Relaxed surfaces of MnOs2 (Cmcm)

Miller indices refer to the conventional cell with roughly a = 8.1 Å, b = 4.7 Å, c = 4.3 Å. A slab's termination, or an adsorbate's site, needn't be the most stable one. Unless it was free, the lattice is the bulk crystal's, which may come from another functional.

A (001) slab (12 Mn and 24 Os atoms), relaxed in r2SCAN:
36
Lattice="4.656 0 0 0.0327 8.0576 0 0 0 25.1837" pbc="T T F"
Mn 3.899 1.307 6.868
Mn 1.588 5.336 6.868
Os 1.57 2.665 7.283
Os 3.903 3.953 7.28
Os 3.914 6.694 7.283
Os 1.592 7.982 7.28
Os 3.15 0.051 9.347
Os 0.722 1.313 9.349
Os 0.839 4.08 9.347
Os 3.066 5.341 9.349
Mn 3.099 2.697 9.384
Mn 0.788 6.726 9.384
Os 1.562 2.693 11.497
Os 3.889 4.015 11.494
Os 3.906 6.722 11.497
Os 1.578 8.044 11.494
Mn 3.905 1.314 11.559
Mn 1.594 5.343 11.559
Mn 3.095 2.715 13.624
Mn 0.784 6.744 13.624
Os 3.111 0.014 13.689
Os 0.782 1.335 13.687
Os 0.8 4.043 13.689
Os 3.127 5.364 13.687
Mn 3.901 1.332 15.8
Os 1.623 2.716 15.834
Os 3.85 3.978 15.837
Mn 1.589 5.36 15.8
Os 3.967 6.745 15.834
Os 1.538 8.006 15.837
Os 3.097 0.076 17.904
Os 0.775 1.364 17.9
Os 0.785 4.105 17.904
Os 3.119 5.393 17.9
Mn 3.101 2.721 18.316
Mn 0.789 6.75 18.316

A (010) slab (20 Mn and 40 Os atoms), relaxed in r2SCAN:
60
Lattice="4.3215 0 0 0 16.1539 0 0 0 24.4354" pbc="T T F"
Mn 3.241 8.055 7.029
Mn 3.241 16.132 7.029
Os 3.241 2.692 7.371
Os 3.241 5.383 7.374
Os 3.241 10.768 7.371
Os 3.241 13.46 7.374
Os 1.08 1.341 7.912
Mn 1.08 4.032 7.874
Os 1.08 6.699 7.886
Os 1.08 9.418 7.912
Mn 1.08 12.109 7.874
Os 1.08 14.776 7.886
Os 3.241 1.294 9.535
Mn 3.241 4.027 9.541
Os 3.241 9.371 9.535
Mn 3.241 12.104 9.541
Os 3.241 6.779 9.553
Os 3.241 14.856 9.553
Mn 1.08 8.074 10.226
Mn 1.08 16.151 10.226
Os 1.08 2.686 10.277
Os 1.08 5.384 10.271
Os 1.08 10.763 10.277
Os 1.08 13.46 10.271
Os 3.241 2.709 11.84
Os 3.241 5.377 11.824
Os 3.241 10.785 11.84
Os 3.241 13.454 11.824
Mn 3.241 0.006 11.897
Mn 3.241 8.083 11.897
Mn 1.08 4.042 12.539
Mn 1.08 12.119 12.539
Os 1.08 1.339 12.595
Os 1.08 6.747 12.611
Os 1.08 9.416 12.595
Os 1.08 14.824 12.611
Os 3.241 1.361 14.159
Mn 3.241 4.05 14.209
Os 3.241 6.741 14.165
Os 3.241 9.438 14.159
Mn 3.241 12.127 14.209
Os 3.241 14.818 14.165
Mn 1.08 0.021 14.894
Os 1.08 2.753 14.9
Os 1.08 5.346 14.882
Mn 1.08 8.098 14.894
Os 1.08 10.83 14.9
Os 1.08 13.423 14.882
Os 3.241 2.707 16.524
Os 3.241 5.425 16.55
Os 3.241 10.784 16.524
Os 3.241 13.502 16.55
Mn 3.241 0.015 16.561
Mn 3.241 8.092 16.561
Os 1.08 1.356 17.064
Os 1.08 6.741 17.061
Os 1.08 9.433 17.064
Os 1.08 14.818 17.061
Mn 1.08 4.069 17.407
Mn 1.08 12.146 17.407

A (310) slab (12 Mn and 24 Os atoms, net moment 0.3 μB), relaxed in r2SCAN:
36
Lattice="4.3215 0 0 0 8.0577 0 0 0 26.8442" pbc="T T F"
Mn 1.08 5.295 7.032
Os 1.08 0.043 7.365
Os 1.08 2.65 7.398
Mn 3.241 6.663 7.921
Os 3.241 1.238 8.004
Os 3.241 3.945 7.978
Os 1.08 6.691 9.496
Mn 1.08 1.33 9.589
Os 1.08 4.044 9.568
Os 3.241 0.006 10.303
Mn 3.241 2.733 10.319
Os 3.241 5.365 10.326
Os 1.08 2.691 11.852
Mn 1.08 5.342 11.869
Os 1.08 8.002 11.881
Os 3.241 1.314 12.641
Os 3.241 4.046 12.633
Mn 3.241 6.727 12.682
Mn 1.08 1.293 14.163
Os 1.08 3.974 14.212
Os 1.08 6.705 14.203
Os 3.241 0.017 14.963
Mn 3.241 2.678 14.976
Os 3.241 5.329 14.992
Os 1.08 2.655 16.518
Mn 1.08 5.286 16.525
Os 1.08 8.014 16.541
Os 3.241 1.329 17.348
Os 3.241 3.976 17.276
Mn 3.241 6.69 17.256
Os 1.08 6.782 18.84
Mn 1.08 1.357 18.924
Os 1.08 4.075 18.867
Os 3.241 5.37 19.446
Os 3.241 7.977 19.48
Mn 3.241 2.725 19.812

A (100) slab (12 Mn and 24 Os atoms), relaxed in r2SCAN with the first 12 atoms held:
36
Lattice="4.3215 0 0 0 9.2898 0 0 0 25.1758" pbc="T T F"
Mn 3.241 0.809 11.238
Mn 1.08 3.825 11.228
Mn 3.241 5.454 11.238
Mn 1.08 8.47 11.228
Os 1.08 1.537 12.567
Os 3.241 3.108 12.557
Os 1.08 6.182 12.567
Os 3.241 7.753 12.557
Os 3.241 0.77 13.938
Os 1.08 3.843 13.947
Os 3.241 5.414 13.938
Os 1.08 8.488 13.947
Mn 1.08 1.438 7.193
Mn 3.241 3.196 7.178
Mn 1.08 6.083 7.193
Mn 3.241 7.841 7.178
Os 1.08 3.83 8.535
Os 1.08 8.475 8.535
Os 3.241 0.789 8.561
Os 3.241 5.434 8.561
Os 1.08 1.533 9.944
Os 3.241 3.079 9.924
Os 1.08 6.178 9.944
Os 3.241 7.724 9.924
Mn 3.241 3.086 15.245
Mn 3.241 7.731 15.245
Mn 1.08 1.518 15.254
Mn 1.08 6.163 15.254
Os 3.241 0.68 16.619
Os 1.08 3.932 16.619
Os 3.241 5.325 16.619
Os 1.08 8.577 16.619
Os 1.08 1.67 17.807
Os 3.241 2.946 17.795
Os 1.08 6.315 17.807
Os 3.241 7.591 17.795
